Relaxed structures from a DFT study of the gas-phase ligand exchange AlF3 + Zn(C2H5)2 → Al(C2H5)F2 + Zn(C2H5)F

They can include metastable forms and fragments. Learned potentials proposed many of the starting structures.

A free molecule (2 C, 1 F, 5 H and 1 Zn atoms, singlet), relaxed in ωB97X-D3(BJ):
9
pbc="F F F"
Zn -0.659 1.591 -0.623
C 0.566 0.136 -0.285
H 1.459 0.559 0.207
H 0.912 -0.242 -1.262
C -0.013 -1.011 0.556
H -0.888 -1.476 0.073
H 0.732 -1.809 0.714
H -0.338 -0.669 1.552
F -1.771 2.92 -0.932

The products' complex (1 Al, 4 C, 3 F, 10 H and 1 Zn atoms, singlet), relaxed in ωB97X-D3(BJ):
19
pbc="F F F"
Al -1.377 1.529 -0.935
F -2.379 1.719 -2.248
F -1.468 -0.172 -0.402
F 0.261 1.146 -1.538
Zn 0.343 -0.776 -1.01
C 1.483 -2.35 -1.025
H 1.425 -2.78 -2.039
H 2.525 -2.009 -0.901
C 1.126 -3.406 0.03
H 1.21 -3.01 1.055
H 1.795 -4.281 -0.035
H 0.095 -3.776 -0.09
C -1.314 2.75 0.567
H -2.317 2.834 1.021
H -1.069 3.766 0.212
C -0.291 2.297 1.624
H 0.728 2.24 1.203
H -0.535 1.297 2.022
H -0.24 2.981 2.488

The reactants' complex (1 Al, 4 C, 3 F, 10 H and 1 Zn atoms, singlet), relaxed in ωB97X-D3(BJ):
19
pbc="F F F"
Al 0.411 -1.752 -0.697
F 0.759 -3.269 -1.234
F 1.603 -0.593 -0.706
F -1.084 -1.099 -1.014
Zn -0.226 0.834 0.599
C -0.402 2.436 -0.495
H -1.403 2.875 -0.332
H 0.315 3.196 -0.136
C -0.182 2.171 -1.993
H 0.823 1.762 -2.19
H -0.284 3.089 -2.598
H -0.907 1.44 -2.387
C -0.109 -0.617 1.954
H -1.073 -0.613 2.491
H 0.646 -0.288 2.689
C 0.21 -2.067 1.568
H 1.232 -2.193 1.139
H 0.248 -2.776 2.411
H -0.577 -2.535 0.931
